Relaxed crystal structures

Ga3AlO6 (R-3), relaxed in r2SCAN+rVV10:
{"group": "R-3", "cell": {"a": 4.92, "c": 26.605}, "sites": [["Ga", "6c", 0, 0, 0.0736], ["Ga", "6c", 0, 0, 0.1784], ["Ga", "6c", 0, 0, 0.3213], ["Al", "6c", 0, 0, 0.4258], ["O", "18f", 0.0009, 0.2993, 0.3759], ["O", "18f", 0.0109, 0.6956, 0.1246]]}

Sc3GaO6 (Ia-3), relaxed in r2SCAN+rVV10:
{"group": "Ia-3", "cell": {"a": 9.678}, "sites": [["Ga", "8b", 0.25, 0.25, 0.25], ["Sc", "24d", 0.962, 0, 0.25], ["O", "48e", 0.3874, 0.1598, 0.3795]]}
